Relaxed point defects in Ba2HfZrO6 (Fm-3m)

Each is one defect in a periodic cell, named by the atoms that it adds and removes. Nearby atoms may have rearranged, and its site needn't be the most stable one. Unless it was free, the lattice is the bulk crystal's, which may come from another functional.

One O vacancy (Ba12Hf6O35Zr6, charge +2), loosely relaxed in r2SCAN:
59
Lattice="8.3821 4.191 -4.191 4.191 -8.3821 -4.191 -4.191 -4.191 -8.3821" pbc="T T T"
Ba 6.247 -6.248 -14.632
Hf 4.182 -8.394 -12.583
O 6.273 -8.431 -12.626
O 2.11 -8.334 -12.574
O 4.194 -6.301 -12.575
O 8.383 -6.271 -12.578
Zr 4.199 -4.181 -12.569
O 6.293 -4.242 -12.57
Hf 8.36 -4.18 -12.567
O 4.349 -2.028 -12.569
O -0.001 -8.38 -10.467
O 4.191 -8.388 -10.492
Ba 2.135 -6.319 -10.519
Ba 6.287 -6.313 -10.504
O 4.186 -4.179 -10.461
O 8.39 -4.182 -10.487
Ba 2.093 -2.099 -10.48
O 4.353 -0.009 -10.548
Ba 2.092 -10.411 -10.408
O -0.147 -4.184 -10.44
Ba 6.288 -2.144 -10.436
Zr 4.212 -8.376 -8.373
O 2.081 -8.343 -8.352
O 4.185 -6.271 -8.377
O 8.387 -6.292 -8.374
O -0.153 -6.247 -8.383
Zr 0.187 -4.194 -8.382
O 2.119 -4.193 -8.381
Hf 4.23 -4.194 -8.383
O 6.273 -4.191 -8.388
Zr 8.339 -4.191 -8.385
O 10.482 -4.189 -8.381
Hf 12.398 -4.192 -8.384
O -0.149 -2.136 -8.394
O 4.188 -2.115 -8.395
O 8.385 -2.09 -8.395
Zr 4.199 -0.007 -8.395
Hf 8.361 -0.009 -8.396
O 6.294 -0.005 -8.333
Ba 2.092 -6.284 -6.29
Ba 6.284 -6.233 -6.342
O -0.153 -4.193 -6.328
O 4.186 -4.201 -6.306
O 8.384 -4.202 -6.284
Ba 2.134 -2.057 -6.255
Ba 6.287 -2.073 -6.261
O 4.191 0 -6.276
O 8.385 -0.001 -6.304
Ba 6.25 2.055 -6.326
O 4.35 -8.376 -6.22
O 4.356 -6.357 -4.198
O 2.082 -4.226 -4.233
Zr 4.211 -4.204 -4.202
O 0 -2.11 -4.195
O 4.189 -2.085 -4.189
O 2.11 0 -4.239
Hf 4.182 0.007 -4.182
O 6.273 0.046 -4.148
Ba 2.089 -2.169 -2.164

One O vacancy (Ba26Hf13O77Zr13), relaxed in r2SCAN:
129
Lattice="12.5731 0 -4.191 4.191 -12.5731 0 0 4.191 -12.5731" pbc="T T T"
O 12.574 -8.382 -14.657
Ba 10.475 -6.283 -14.67
Ba 14.668 -6.281 -14.667
O 12.571 -4.192 -14.682
Ba 10.476 -2.096 -14.669
O 8.382 0.002 -14.681
O 12.569 -0.001 -14.656
Ba 10.478 2.091 -14.667
Zr 8.398 -8.382 -12.574
O 10.499 -8.383 -12.573
Hf 12.581 -8.382 -12.574
O 14.66 -8.382 -12.582
O 4.201 -6.308 -12.574
O 8.367 -6.282 -12.574
O 12.576 -6.299 -12.575
Zr 4.191 -4.192 -12.574
O 6.297 -4.182 -12.575
Hf 8.378 -4.192 -12.574
O 10.461 -4.199 -12.574
Zr 12.571 -4.191 -12.573
O 14.679 -4.192 -12.574
O 4.19 -2.082 -12.574
O 8.379 -2.108 -12.574
O 12.567 -2.084 -12.574
O 2.107 -0.007 -12.573
Hf 4.188 0.001 -12.573
O 6.272 0.009 -12.573
Zr 8.381 -0.001 -12.572
O 10.488 0 -12.573
Hf 12.573 -0.001 -12.572
O 4.174 2.093 -12.573
O 8.387 2.107 -12.574
O 12.569 2.083 -12.573
O 4.201 -8.382 -10.502
O 8.366 -8.381 -10.476
O 12.578 -8.382 -10.492
Ba 6.285 -6.284 -10.478
Ba 10.48 -6.283 -10.475
Ba 14.671 -6.286 -10.476
O 4.187 -4.189 -10.466
O 8.384 -4.19 -10.492
O 12.568 -4.192 -10.466
Ba 2.094 -2.096 -10.476
Ba 6.285 -2.095 -10.476
Ba 10.476 -2.094 -10.478
O 4.192 -0.001 -10.491
O 8.382 0.002 -10.464
O 12.569 0 -10.488
Ba 2.094 2.094 -10.477
Ba 6.289 2.092 -10.476
Ba 10.482 2.095 -10.477
O 12.572 -10.49 -8.383
Zr 4.195 -8.382 -8.386
O 6.299 -8.381 -8.376
Hf 8.379 -8.382 -8.385
O 10.463 -8.383 -8.393
Zr 12.572 -8.381 -8.385
O 14.679 -8.382 -8.383
O 4.188 -6.273 -8.382
O 8.384 -6.299 -8.382
O 12.568 -6.274 -8.383
Hf 4.19 -4.19 -8.382
O 6.272 -4.177 -8.371
Zr 8.379 -4.191 -8.384
O 10.489 -4.191 -8.383
Hf 12.573 -4.191 -8.382
O 4.19 -2.107 -8.384
O 8.384 -2.082 -8.382
O 12.568 -2.108 -8.383
O 2.082 -0.013 -8.369
Zr 4.188 0 -8.381
O 6.298 0.002 -8.382
Hf 8.381 -0.001 -8.38
O 10.464 0.001 -8.375
Zr 12.573 0.001 -8.38
O 4.193 2.108 -8.383
Ba 6.285 -10.478 -6.287
Ba 10.473 -10.476 -6.288
Ba 14.665 -10.474 -6.29
O 4.188 -8.381 -6.278
O 8.383 -8.382 -6.303
O 12.57 -8.383 -6.277
Ba 6.285 -6.282 -6.285
Ba 10.476 -6.287 -6.287
Ba 14.667 -6.288 -6.289
O 4.189 -4.19 -6.299
O 8.384 -4.19 -6.274
O 12.568 -4.193 -6.299
Ba 2.094 -2.098 -6.289
Ba 6.282 -2.095 -6.29
Ba 10.473 -2.1 -6.291
O 4.192 0.001 -6.272
O 8.378 0 -6.297
O 12.581 0.002 -6.265
O 4.186 -10.464 -4.194
O 8.384 -10.489 -4.193
O 12.569 -10.464 -4.191
Hf 4.191 -8.38 -4.194
O 6.272 -8.368 -4.206
Zr 8.379 -8.381 -4.193
O 10.489 -8.382 -4.192
Hf 12.571 -8.381 -4.193
O 14.655 -8.388 -4.192
O 4.19 -6.298 -4.19
O 8.385 -6.272 -4.192
O 12.573 -6.298 -4.192
O 2.082 -4.204 -4.203
Zr 4.189 -4.191 -4.192
O 6.299 -4.188 -4.191
Hf 8.381 -4.191 -4.192
O 10.465 -4.185 -4.191
Zr 12.574 -4.189 -4.191
O 4.192 -2.082 -4.193
O 8.379 -2.107 -4.191
O 12.581 -2.073 -4.194
O 2.106 0 -4.198
Hf 4.185 0.001 -4.189
O 6.27 0 -4.182
Zr 8.374 0.001 -4.19
O 10.486 0.002 -4.192
Hf 12.553 0.001 -4.192
Ba 6.284 -10.477 -2.096
O 4.187 -8.38 -2.109
O 8.384 -8.379 -2.084
Ba 6.285 -6.284 -2.099
O 4.193 -4.191 -2.083
Ba 2.093 -2.097 -2.097
Ba 6.286 -2.1 -2.097
O 4.177 0 -2.099

One O vacancy (Ba26Hf13O77Zr13, charge +1, atomic moments summing to 0.4 μB), relaxed in r2SCAN:
129
Lattice="12.5731 0 -4.191 4.191 -12.5731 0 0 4.191 -12.5731" pbc="T T T"
O 12.573 -8.382 -14.657
Ba 10.487 -6.255 -14.688
Ba 14.658 -6.256 -14.653
O 12.573 -4.195 -14.683
Ba 10.477 -2.096 -14.668
O 8.383 0.003 -14.679
O 12.568 0.002 -14.655
Ba 10.468 2.066 -14.648
Zr 8.502 -8.382 -12.573
O 10.502 -8.383 -12.577
Hf 12.62 -8.383 -12.576
O 14.673 -8.382 -12.606
O 4.262 -6.324 -12.573
O 8.315 -6.298 -12.574
O 12.578 -6.305 -12.577
Zr 4.197 -4.189 -12.574
O 6.297 -4.173 -12.575
Hf 8.375 -4.19 -12.573
O 10.458 -4.221 -12.574
Zr 12.571 -4.191 -12.572
O 14.679 -4.195 -12.575
O 4.192 -2.083 -12.573
O 8.379 -2.11 -12.571
O 12.561 -2.086 -12.572
O 2.109 -0.017 -12.571
Hf 4.186 -0.001 -12.571
O 6.27 0.027 -12.568
Zr 8.382 -0.001 -12.569
O 10.488 0.004 -12.573
Hf 12.571 -0.004 -12.569
O 4.125 2.107 -12.572
O 8.387 2.112 -12.575
O 12.571 2.082 -12.576
O 4.267 -8.383 -10.516
O 8.315 -8.383 -10.49
O 12.586 -8.383 -10.5
Ba 6.285 -6.256 -10.453
Ba 10.495 -6.263 -10.457
Ba 14.673 -6.281 -10.474
O 4.184 -4.193 -10.467
O 8.386 -4.196 -10.491
O 12.568 -4.192 -10.466
Ba 2.094 -2.097 -10.475
Ba 6.286 -2.095 -10.474
Ba 10.475 -2.095 -10.477
O 4.196 0.003 -10.489
O 8.387 0.001 -10.46
O 12.564 -0.001 -10.484
Ba 6.304 2.069 -10.453
Ba 10.485 2.09 -10.473
Ba 2.096 2.062 -10.447
O 12.574 -10.49 -8.381
Zr 4.211 -8.383 -8.383
O 6.304 -8.382 -8.365
Hf 8.381 -8.382 -8.384
O 10.463 -8.384 -8.418
Zr 12.574 -8.38 -8.389
O 14.681 -8.382 -8.385
O 4.188 -6.276 -8.388
O 8.387 -6.3 -8.388
O 12.568 -6.275 -8.385
Hf 4.189 -4.19 -8.381
O 6.273 -4.191 -8.384
Zr 8.38 -4.19 -8.382
O 10.49 -4.191 -8.382
Hf 12.575 -4.192 -8.383
O 4.191 -2.108 -8.382
O 8.387 -2.082 -8.379
O 12.568 -2.108 -8.376
O 2.081 -0.004 -8.377
Zr 4.191 -0.003 -8.378
O 6.299 0.001 -8.379
Hf 8.381 -0.002 -8.375
Zr 12.574 0 -8.381
O 4.195 2.108 -8.386
O 10.468 0.001 -8.347
Ba 6.287 -10.478 -6.286
Ba 10.47 -10.471 -6.292
Ba 14.651 -10.451 -6.31
O 4.187 -8.382 -6.281
O 8.392 -8.382 -6.306
O 12.569 -8.383 -6.278
Ba 6.29 -6.284 -6.285
Ba 10.48 -6.288 -6.287
Ba 14.67 -6.287 -6.29
O 4.191 -4.191 -6.299
O 8.387 -4.19 -6.273
O 12.568 -4.187 -6.298
Ba 2.093 -2.098 -6.288
Ba 6.281 -2.102 -6.291
Ba 10.461 -2.119 -6.306
O 4.197 0 -6.267
O 8.37 0 -6.289
O 12.646 0.002 -6.247
O 4.186 -10.465 -4.188
O 8.385 -10.49 -4.187
O 12.569 -10.47 -4.19
Hf 4.191 -8.379 -4.195
O 6.275 -8.379 -4.197
Zr 8.384 -8.379 -4.195
O 10.492 -8.386 -4.191
Hf 12.574 -8.382 -4.194
O 14.66 -8.409 -4.196
O 4.191 -6.299 -4.191
O 8.394 -6.271 -4.192
O 12.578 -6.298 -4.193
O 2.083 -4.19 -4.19
Zr 4.193 -4.193 -4.192
O 6.302 -4.186 -4.189
Hf 8.385 -4.191 -4.192
O 10.472 -4.163 -4.19
Zr 12.581 -4.194 -4.191
O 4.195 -2.081 -4.185
O 8.378 -2.102 -4.187
O 12.646 -2.058 -4.191
O 2.103 0 -4.208
Hf 4.172 0.001 -4.189
O 6.258 0 -4.157
Zr 8.332 0 -4.188
O 10.481 0 -4.188
Hf 12.453 0 -4.191
Ba 6.286 -10.445 -2.126
O 4.187 -8.385 -2.109
O 8.386 -8.384 -2.084
Ba 6.288 -6.285 -2.098
O 4.198 -4.188 -2.081
Ba 2.096 -2.126 -2.12
Ba 6.297 -2.128 -2.11
O 4.121 0 -2.083
